Relaxed structures: InP0.8125Sb0.1875/Al0.875Ga0.125Sb on In0.125Al0.875Sb(001)

Each layer is strained to the substrate's lattice, and an alloy is one quasirandom cell.

Bulk InP0.8125Sb0.1875, strained in its (001) plane (InP0.8125Sb0.1875), relaxed in r2SCAN+rVV10:
{"group": "Pm", "cell": {"a": 8.782, "b": 8.782, "c": 11.521, "beta": 90.0}, "sites": [["In", "1a", 0.0001, 0, 0.0825], ["In", "1a", 0.0152, 0, 0.5706], ["In", "1a", 0.4848, 0, 0.5706], ["In", "1a", 0.4999, 0, 0.0826], ["In", "1b", 0.0013, 0.5, 0.5569], ["In", "1b", 0.002, 0.5, 0.0599], ["In", "1b", 0.498, 0.5, 0.0599], ["In", "1b", 0.4987, 0.5, 0.5568], ["In", "2c", 0.25, 0.2541, 0.3154], ["In", "2c", 0.25, 0.2683, 0.8055], ["In", "2c", 0.75, 0.2674, 0.307], ["In", "2c", 0.75, 0.2654, 0.8029], ["P", "1a", 0.25, 0, 0.4364], ["P", "1b", 0.25, 0.5, 0.4375], ["P", "1b", 0.25, 0.5, 0.9386], ["P", "1b", 0.75, 0.5, 0.439], ["P", "1b", 0.75, 0.5, 0.9373], ["P", "2c", 0.0023, 0.2581, 0.1911], ["P", "2c", 0.0027, 0.2573, 0.6837], ["P", "2c", 0.4973, 0.2573, 0.6837], ["P", "2c", 0.4977, 0.2581, 0.1911], ["Sb", "1a", 0.25, 0, 0.9365], ["Sb", "1a", 0.75, 0, 0.9366], ["Sb", "1a", 0.75, 0, 0.4375]]}

Bulk Al0.875Ga0.125Sb, strained in its (001) plane (Al0.875Ga0.125Sb), relaxed in r2SCAN+rVV10:
{"group": "C2", "cell": {"a": 12.42, "b": 12.42, "c": 12.219, "beta": 90.0}, "sites": [["Al", "4c", 0.1248, 0.6251, 0.8747], ["Al", "4c", 0.1249, 0.3752, 0.6246], ["Al", "4c", 0.1249, 0.8748, 0.1253], ["Al", "4c", 0.1251, 0.3752, 0.1253], ["Al", "4c", 0.1251, 0.8748, 0.6249], ["Al", "4c", 0.1252, 0.1249, 0.8747], ["Al", "4c", 0.1252, 0.1251, 0.3753], ["Ga", "4c", 0.1247, 0.625, 0.3753], ["Sb", "2a", 0, 0.2502, 0], ["Sb", "2a", 0, 0.75, 0], ["Sb", "2b", 0, 0.25, 0.5], ["Sb", "2b", 0, 0.7492, 0.5], ["Sb", "4c", 0.0001, 0.9999, 0.2503], ["Sb", "4c", 0.0004, 0.5004, 0.2505], ["Sb", "4c", 0.2495, 0.7497, 0.2508], ["Sb", "4c", 0.2496, 0.5004, 0.4995], ["Sb", "4c", 0.2499, 0.4999, 0.9997], ["Sb", "4c", 0.25, 0.25, 0.25]]}

A superlattice of the two layers (21 Al, 3 Ga, 24 In, 20 P and 28 Sb atoms), relaxed in r2SCAN:
96
Lattice="8.7823 0 0 0 8.7823 0 0 0 35.6188" pbc="T T T"
In 0.001 0.046 0.725
In 0.001 4.345 0.732
In 4.391 0.002 0.769
In 4.391 4.387 0.769
P 2.177 0.03 2.144
P 6.605 0.03 2.143
P 2.178 4.36 2.147
P 6.604 4.36 2.146
In 2.077 6.587 3.48
In 6.705 6.587 3.479
In 2.201 2.195 3.599
In 6.581 2.194 3.598
P 0 2.195 4.966
P 4.391 2.195 5.037
P 0 6.586 4.972
Sb 4.391 6.586 5.031
In 0 0.01 6.36
In 0 4.38 6.36
In 4.391 0.127 6.569
In 4.391 4.263 6.569
P 2.12 0.021 7.853
P 6.662 0.021 7.853
P 2.12 4.369 7.853
P 6.662 4.369 7.853
In 2.054 6.586 9.234
In 6.729 6.586 9.234
In 2.033 2.195 9.263
In 6.749 2.195 9.263
P 0 2.193 10.8
Sb 4.391 2.195 10.783
P 0 6.586 10.792
Sb 4.391 6.586 10.78
In 0 0.017 12.206
In 0 4.371 12.202
In 4.391 4.393 12.474
In 4.391 8.779 12.475
P 2.117 0.017 13.73
P 6.665 0.017 13.731
P 2.115 4.372 13.726
P 6.668 4.372 13.726
In 2.035 6.583 15.076
In 6.747 6.583 15.077
In 2.143 2.198 15.161
In 6.639 2.198 15.162
P 4.391 2.206 16.542
P 0 2.196 16.64
Sb 4.391 6.583 16.581
P 0.001 6.587 16.65
Al 0.001 0.012 17.812
Al 0.001 4.38 17.808
Al 4.391 0.186 17.873
Ga 4.391 4.23 17.899
Sb 2.181 0.035 19.366
Sb 6.602 0.034 19.363
Sb 2.179 4.357 19.371
Sb 6.603 4.358 19.368
Al 2.166 2.193 20.932
Al 6.616 2.193 20.926
Al 2.207 6.589 20.856
Al 6.575 6.589 20.856
Sb 4.394 2.195 22.425
Sb 0 6.587 22.389
Sb 4.391 6.588 22.405
Sb 8.779 2.196 22.482
Al 4.393 4.398 23.948
Al 4.393 8.776 23.95
Al 8.781 4.415 23.962
Al 8.781 8.759 23.966
Sb 2.199 4.397 25.481
Sb 6.584 4.405 25.488
Sb 2.201 8.776 25.486
Sb 6.582 8.769 25.493
Al 2.196 2.199 27.011
Al 6.586 2.199 27.013
Al 2.198 6.583 27.016
Ga 6.582 6.584 27.02
Sb 0 2.195 28.543
Sb 4.391 2.203 28.545
Sb 4.398 6.581 28.539
Sb 8.775 6.586 28.538
Ga 4.394 4.399 30.063
Al 8.779 4.393 30.07
Al 4.395 8.777 30.066
Al 8.779 8.78 30.072
Sb 2.208 4.4 31.589
Sb 6.574 4.397 31.595
Sb 2.201 8.771 31.596
Sb 6.582 8.774 31.602
Al 2.217 2.196 33.109
Al 6.566 2.197 33.116
Al 2.197 6.584 33.145
Al 6.585 6.584 33.147
Sb 0.002 2.199 34.576
Sb 4.389 2.195 34.651
Sb 0 6.583 34.662
Sb 4.391 6.586 34.662
